Relaxed structures: Cu2PbPAs

In Cu2PbPAs, every Pb atom was replaced by Si, Ge or Sn. Each began in the structure of Cu2PbPAs, and the atoms and the lattice relaxed within its symmetry.

Cu2GePAs (P4mm), held on the lattice of Cu2PbPAs, relaxed in PBE (GPAW):
{"group": "P4mm", "cell": {"a": 3.799, "c": 7.421}, "sites": [["As", "1b", 0.5, 0.5, 0.3795], ["Cu", "2c", 0, 0.5, 0.5977], ["Ge", "1b", 0.5, 0.5, 0.9111], ["P", "1a", 0, 0, 0.8142]]}
